Relaxed surfaces of BaHgO2 (I4/mcm)

Miller indices refer to the conventional cell with roughly a = 6.5 Å, c = 6.9 Å. A slab's termination, or an adsorbate's site, needn't be the most stable one. Unless it was free, the lattice is the bulk crystal's, which may come from another functional.

A (112) slab (8 Ba, 8 Hg and 16 O atoms), relaxed in r2SCAN:
32
Lattice="5.8038 0 0 0 9.1966 0 0 0 26.6527" pbc="T T F"
O 3.665 6.897 8.169
Hg 5.442 6.897 9.056
Ba 2.727 4.784 9.173
Ba 2.727 9.011 9.173
Hg 5.435 2.299 9.28
O 5.428 0.322 9.364
O 5.428 4.277 9.364
O 1.281 6.897 10.219
O 1.857 2.299 10.512
Hg 3.34 2.299 11.851
Ba 0.423 4.649 11.921
O 3.254 4.911 11.942
O 3.254 8.884 11.942
Ba 0.423 9.146 11.921
Hg 3.262 6.897 12.005
O 4.844 2.299 13.179
O 5.408 6.897 13.474
Hg 1.187 2.299 14.647
Ba 4.025 0.051 14.731
O 1.194 0.312 14.711
O 1.194 4.286 14.711
Ba 4.025 4.548 14.731
Hg 1.108 6.897 14.802
O 2.591 6.897 16.14
O 3.168 2.299 16.434
O 4.824 4.92 17.288
O 4.824 8.875 17.288
Hg 4.817 6.897 17.372
Ba 1.721 0.186 17.48
Ba 1.721 4.412 17.48
Hg 4.809 2.299 17.597
O 0.783 2.299 18.484

A (100) slab (8 Ba, 8 Hg and 16 O atoms), relaxed in r2SCAN with the first 12 atoms held:
32
Lattice="6.503 0 0 0 7.0822 0 0 0 28.3776" pbc="T T F"
Hg 3.251 0 12.563
Ba 0 1.771 12.563
Hg 3.251 3.541 12.563
Ba 0 5.312 12.563
O 4.663 0 13.975
O 1.84 3.541 13.975
O 1.412 0 14.403
O 5.091 3.541 14.403
Hg 0 0 15.815
Ba 3.251 1.771 15.815
Hg 0 3.541 15.815
Ba 3.251 5.312 15.815
O 1.834 0 8.183
O 4.669 3.541 8.183
Hg 0.134 0 9.169
Hg 6.369 3.541 9.169
Ba 3.251 1.771 9.363
Ba 3.251 5.312 9.363
O 5.049 0 10.41
O 1.454 3.541 10.41
O 1.716 0 11.309
O 4.787 3.541 11.309
O 4.968 0 17.068
O 1.535 3.541 17.068
O 1.798 0 17.968
O 4.705 3.541 17.968
Ba 0 1.771 19.015
Ba 0 5.312 19.015
Hg 3.386 0 19.208
Hg 3.117 3.541 19.208
O 5.085 0 20.194
O 1.418 3.541 20.194

A (101) slab (12 Ba, 12 Hg and 24 O atoms), relaxed in r2SCAN with the first 22 atoms held:
48
Lattice="6.503 0 0 0 9.6149 0 0 0 30.17" pbc="T T F"
O 5.091 2.063 12.532
O 1.84 6.87 12.532
Ba 3.251 4.322 12.69
Ba 0 9.129 12.69
O 1.84 1.773 12.848
O 5.091 6.58 12.848
Hg 3.251 0.818 13.887
Hg 0 5.626 13.887
O 1.412 4.671 14.927
O 4.663 9.479 14.927
Ba 0 2.122 15.085
Ba 3.251 6.93 15.085
O 4.663 4.381 15.243
O 1.412 9.189 15.243
Hg 3.251 3.427 16.282
Hg 0 8.234 16.282
O 1.84 2.472 17.322
O 5.091 7.279 17.322
Ba 0 4.731 17.48
Ba 3.251 9.538 17.48
O 5.091 2.182 17.638
O 1.84 6.99 17.638
Ba 6.324 3.805 7.986
O 1.238 5.896 8.12
O 5.004 1.677 8.358
Hg 3.016 5.443 8.826
Hg 6.396 0.524 9.165
O 4.757 4.911 9.619
Ba 3.213 1.374 10.245
O 1.276 9.167 10.215
O 1.462 3.689 10.28
Ba 0.066 6.675 10.302
O 4.78 8.805 10.652
Hg 0.012 2.929 11.425
Hg 3.283 7.814 11.511
Hg 0.031 1.239 18.659
Hg 3.264 6.123 18.745
O 1.528 0.247 19.518
Ba 3.317 2.378 19.868
O 4.713 5.364 19.89
Ba 6.465 7.678 19.925
O 4.527 9.5 19.955
O 1.506 4.141 20.551
Hg 3.144 8.528 21.005
Hg 6.267 3.609 21.344
O 1.752 7.375 21.812
O 4.49 3.157 22.05
Ba 3.073 5.247 22.184

A (114) slab (14 Ba, 14 Hg and 28 O atoms), relaxed in r2SCAN with the first 20 atoms held:
56
Lattice="9.1966 0 0 4.5983 9.8548 0 0 0 27.366" pbc="T T F"
Hg 2.299 4.69 12.031
O 4.295 4.69 12.031
Hg 6.897 4.69 12.031
O 9.5 4.69 12.031
O 6.897 2.827 12.748
Ba 4.598 7.472 12.857
Ba 9.197 7.472 12.857
O 2.299 2.262 12.966
Hg 2.299 0.399 13.683
O 4.901 0.399 13.683
Hg 6.897 0.399 13.683
O 8.894 0.399 13.683
O 6.897 8.391 14.4
Ba 4.598 3.181 14.509
Ba 9.197 3.181 14.509
O 11.496 7.826 14.618
O 4.901 5.963 15.335
Hg 6.897 5.963 15.335
O 8.894 5.963 15.335
Hg 11.496 5.963 15.335
Ba 9.281 0.904 7.942
O 11.509 5.436 8.358
O 8.832 3.438 8.834
Hg 2.305 3.484 8.76
Hg 6.85 3.452 8.876
O 5.214 8.57 9.024
O 4.901 3.481 9.073
O 2.05 1.598 9.434
Ba 4.482 6.028 9.537
O 7.351 0.99 9.637
Ba 9.417 6.049 9.584
Hg 7.076 8.73 9.74
Hg 11.658 9.016 10.346
O 8.934 8.798 10.468
Ba 4.481 1.685 10.952
O 11.564 7.188 11.123
Ba 9.208 2.07 11.294
O 6.847 6.573 11.344
O 2.349 4.08 16.022
Ba 9.185 8.583 16.073
O 6.829 3.465 16.244
Ba 4.716 8.968 16.415
O 9.459 1.855 16.898
Hg 6.735 1.637 17.02
Hg 2.121 1.923 17.626
O 11.043 9.664 17.729
Ba 4.715 4.625 17.829
Ba 8.976 4.604 17.782
O 7.146 9.055 17.932
O 3.983 2.083 18.342
O 4.296 7.172 18.293
O 9.561 7.215 18.532
Hg 11.543 7.201 18.49
Hg 6.891 7.169 18.606
O 6.884 5.218 19.008
Ba 9.113 9.749 19.424
